Relaxed structures: F-43m GaSb(110) on Cc Cu2GeS3(010)

3 cells of GaSb(110) on 2 of Cu2GeS3(010), with [1-1-2] along [101]; the film is strained by −0.5% and −1.4% in the plane and +0.6% along its normal. The learned potential PET-MAD placed the film on the substrate, for up to three pairs of terminations. DFT then relaxed up to 6 Å on each side of the interface, with the rest of the substrate held and the rest of the film rigid, and the same atoms of each slab alone.

The interface (32 Cu, 33 Ga, 16 Ge, 48 S and 33 Sb atoms), relaxed in r2SCAN+rVV10:
162
Lattice="-4.3048 6.0674 0 -8.4963 -6.0674 0 0 0 60.48" pbc="T T F"
S -10.55 -0.777 7.821
S -4.15 -0.777 7.821
S -8.415 -3.732 7.914
S -6.32 2.336 7.914
Ge -10.279 -2.809 8.502
Ge -8.184 3.259 8.502
Cu -12.375 0.239 8.608
Cu -5.974 0.239 8.608
Cu -9.631 -0.06 9.812
Cu -3.231 -0.06 9.812
Cu -7.413 -3.082 9.892
S -9.548 2.242 9.869
S -3.148 2.242 9.869
Cu -5.318 2.985 9.892
S -7.436 -0.78 9.962
S -5.34 5.287 9.962
Ge -6.319 -0.128 11.741
Ge -4.224 5.94 11.741
S -8.486 -3.848 11.788
Cu -10.644 -3.025 11.772
Cu -4.243 -3.025 11.772
S -10.6 -0.742 11.771
S -4.199 -0.742 11.771
S -6.39 2.219 11.788
S -7.449 -0.81 13.638
S -5.353 5.258 13.638
Ge -7.357 -3.15 13.693
Cu -9.601 -0.001 13.667
Cu -3.2 -0.001 13.667
S -9.55 2.277 13.66
S -3.15 2.277 13.66
Ge -5.261 2.917 13.693
S -8.473 -3.805 15.479
Cu -10.616 -3.036 15.533
S -10.626 -0.771 15.541
S -4.225 -0.771 15.541
Cu -12.768 -0.002 15.487
Cu -6.367 -0.002 15.487
S -6.377 2.263 15.479
Cu -8.52 3.032 15.533
Ge -9.51 -0.117 17.327
Ge -3.109 -0.117 17.327
Cu -7.448 -3.034 17.353
S -7.398 -0.757 17.36
S -9.601 2.224 17.382
S -3.2 2.224 17.382
Cu -5.352 3.033 17.353
S -5.302 5.311 17.36
S -8.446 -3.791 19.245
S -10.649 -0.81 19.224
S -4.248 -0.81 19.224
S -6.35 2.277 19.245
Ge -10.557 -3.15 19.278
Cu -6.4 -0.001 19.252
Cu 0 -0.001 19.252
Ge -8.462 2.917 19.278
Cu -7.415 -3.036 21.118
S -7.425 -0.771 21.126
Cu -9.568 -0.002 21.072
Cu -3.167 -0.002 21.072
S -9.578 2.263 21.064
S -3.177 2.263 21.064
Cu -5.32 3.032 21.118
S -5.329 5.297 21.126
Cu -4.248 -3.034 22.938
S -10.598 -0.757 22.945
S -4.197 -0.757 22.945
Ge -12.71 -0.117 22.912
Ge -6.309 -0.117 22.912
Cu -2.152 3.033 22.938
S -8.496 -3.843 22.967
S -6.401 2.224 22.967
S -7.48 -0.815 24.817
Cu -3.127 0.027 24.807
S -9.579 2.254 24.803
Ge -5.242 2.92 24.834
S -5.317 5.267 24.844
Ge -7.374 -3.159 24.862
Cu -9.616 -0.018 24.866
S -3.115 2.292 24.852
S -6.471 2.289 26.542
S -4.195 -0.75 26.631
Cu -6.297 0.025 26.585
S -8.467 -3.842 26.674
Cu -10.575 -2.958 26.704
Cu -4.321 -2.989 26.667
S -10.529 -0.701 26.835
Cu -4.239 5.973 26.782
Cu -5.239 3.625 27.838
Cu -7.079 -3.015 28.223
S -3.428 2.359 28.433
S -7.19 -0.712 28.581
S -9.354 2.089 28.567
S -1.345 -0.428 28.676
Ge -3.754 -0.015 28.733
Ge -9.469 -0.255 28.769
Sb -8.353 -3.467 30.539
Ga -6.021 4.38 30.568
Sb -4.141 -2.896 30.687
Ga -6.52 -1.62 30.753
Ga -10.082 -1.517 30.838
Sb -3.763 3.083 30.783
Ga -8.257 -4.637 32.847
Sb -1.829 -0.218 32.82
Sb -6.183 0.016 32.793
Ga -3.922 1.34 32.794
Ga -8.302 1.56 32.836
Sb -10.369 -0.027 32.945
Sb -8.239 -3.132 35.004
Ga -10.367 -1.608 35.032
Ga -6.148 -1.531 34.958
Sb -3.99 2.906 34.957
Sb -8.308 2.999 35.023
Ga -6.138 4.439 35.024
Ga -8.23 -4.62 37.167
Sb -10.397 -0.086 37.167
Sb -6.13 -0.086 37.167
Sb -1.863 -0.086 37.167
Ga -8.267 1.447 37.167
Ga -4 1.447 37.167
Sb -8.245 -3.12 39.34
Ga -10.382 -1.587 39.34
Ga -6.115 -1.587 39.34
Sb -8.283 2.947 39.34
Sb -4.016 2.947 39.34
Ga -6.153 4.481 39.34
Ga -8.23 -4.62 41.513
Sb -10.397 -0.086 41.513
Sb -6.13 -0.086 41.513
Sb -1.863 -0.086 41.513
Ga -8.267 1.447 41.513
Ga -4 1.447 41.513
Sb -8.245 -3.12 43.686
Ga -10.382 -1.587 43.686
Ga -6.115 -1.587 43.686
Sb -8.283 2.947 43.686
Sb -4.016 2.947 43.686
Ga -6.153 4.481 43.686
Ga -8.23 -4.62 45.859
Sb -10.397 -0.086 45.859
Sb -6.13 -0.086 45.859
Sb -1.863 -0.086 45.859
Ga -8.267 1.447 45.859
Ga -4 1.447 45.859
Ga -10.384 -1.602 48.014
Ga -6.117 -1.602 48.014
Ga -6.155 4.465 48.014
Sb -8.247 -3.145 48.054
Sb -8.285 2.922 48.054
Sb -4.018 2.922 48.054
Sb -10.399 -0.074 50.165
Sb -6.133 -0.074 50.165
Sb -1.865 -0.074 50.165
Ga -8.234 -4.59 50.303
Ga -8.271 1.477 50.303
Ga -4.004 1.477 50.303
Ga -10.375 -2.05 51.869
Ga -6.108 -2.05 51.869
Ga -6.146 4.017 51.869
Sb -8.241 -3.337 52.66
Sb -8.279 2.731 52.66
Sb -4.012 2.731 52.66

The strained slab of F-43m GaSb(110) alone (33 Ga and 33 Sb atoms), relaxed in r2SCAN+rVV10:
66
Lattice="-4.3048 6.0674 0 -8.4963 -6.0674 0 0 0 35.84" pbc="T T F"
Sb -8.247 -3.339 6.783
Sb -8.285 2.728 6.783
Sb -4.018 2.729 6.783
Ga -10.383 -2.042 7.557
Ga -6.116 -2.042 7.557
Ga -6.154 4.026 7.557
Ga -8.23 -4.584 9.143
Ga -8.268 1.483 9.143
Ga -4.001 1.483 9.143
Sb -10.397 -0.066 9.267
Sb -6.13 -0.066 9.267
Sb -1.863 -0.066 9.267
Sb -8.241 -3.141 11.378
Ga -10.379 -1.599 11.424
Ga -6.112 -1.599 11.424
Sb -8.279 2.926 11.378
Sb -4.012 2.926 11.378
Ga -6.15 4.469 11.425
Ga -8.228 -4.619 13.574
Sb -10.396 -0.085 13.574
Sb -6.129 -0.085 13.574
Sb -1.861 -0.085 13.574
Ga -8.266 1.448 13.574
Ga -3.998 1.448 13.574
Sb -8.243 -3.119 15.747
Ga -10.38 -1.586 15.747
Ga -6.113 -1.585 15.747
Sb -8.281 2.949 15.747
Sb -4.014 2.949 15.747
Ga -6.151 4.482 15.747
Ga -8.228 -4.619 17.92
Sb -10.396 -0.085 17.92
Sb -6.129 -0.085 17.92
Sb -1.861 -0.085 17.92
Ga -8.266 1.448 17.92
Ga -3.998 1.448 17.92
Sb -8.243 -3.119 20.093
Ga -10.38 -1.586 20.093
Ga -6.113 -1.585 20.093
Sb -8.281 2.949 20.093
Sb -4.014 2.949 20.093
Ga -6.151 4.482 20.093
Ga -8.228 -4.619 22.266
Sb -10.396 -0.085 22.266
Sb -6.129 -0.085 22.266
Sb -1.861 -0.085 22.266
Ga -8.266 1.448 22.266
Ga -3.998 1.448 22.266
Ga -10.382 -1.601 24.421
Ga -6.115 -1.601 24.421
Ga -6.153 4.466 24.421
Sb -8.245 -3.144 24.461
Sb -8.283 2.923 24.461
Sb -4.016 2.923 24.461
Sb -10.398 -0.073 26.572
Sb -6.131 -0.073 26.572
Sb -1.864 -0.073 26.572
Ga -8.232 -4.589 26.71
Ga -8.27 1.478 26.71
Ga -4.003 1.478 26.71
Ga -10.373 -2.049 28.276
Ga -6.106 -2.049 28.276
Ga -6.144 4.018 28.276
Sb -8.24 -3.335 29.067
Sb -8.277 2.732 29.067
Sb -4.01 2.732 29.067
